Relaxed crystal structures

BeCdSi2Sb4 (I-4), relaxed in r2SCAN:
{"group": "I-4", "cell": {"a": 6.053, "c": 11.953}, "sites": [["Be", "2a", 0, 0, 0], ["Cd", "2c", 0, 0.5, 0.25], ["Si", "2b", 0, 0, 0.5], ["Si", "2d", 0, 0.5, 0.75], ["Sb", "8g", 0.2288, 0.2537, 0.8835]]}

BeHgSi2Sb4 (I-4), relaxed in r2SCAN:
{"group": "I-4", "cell": {"a": 6.043, "c": 11.955}, "sites": [["Be", "2a", 0, 0, 0], ["Hg", "2c", 0, 0.5, 0.25], ["Si", "2b", 0, 0, 0.5], ["Si", "2d", 0, 0.5, 0.75], ["Sb", "8g", 0.2288, 0.2531, 0.8835]]}
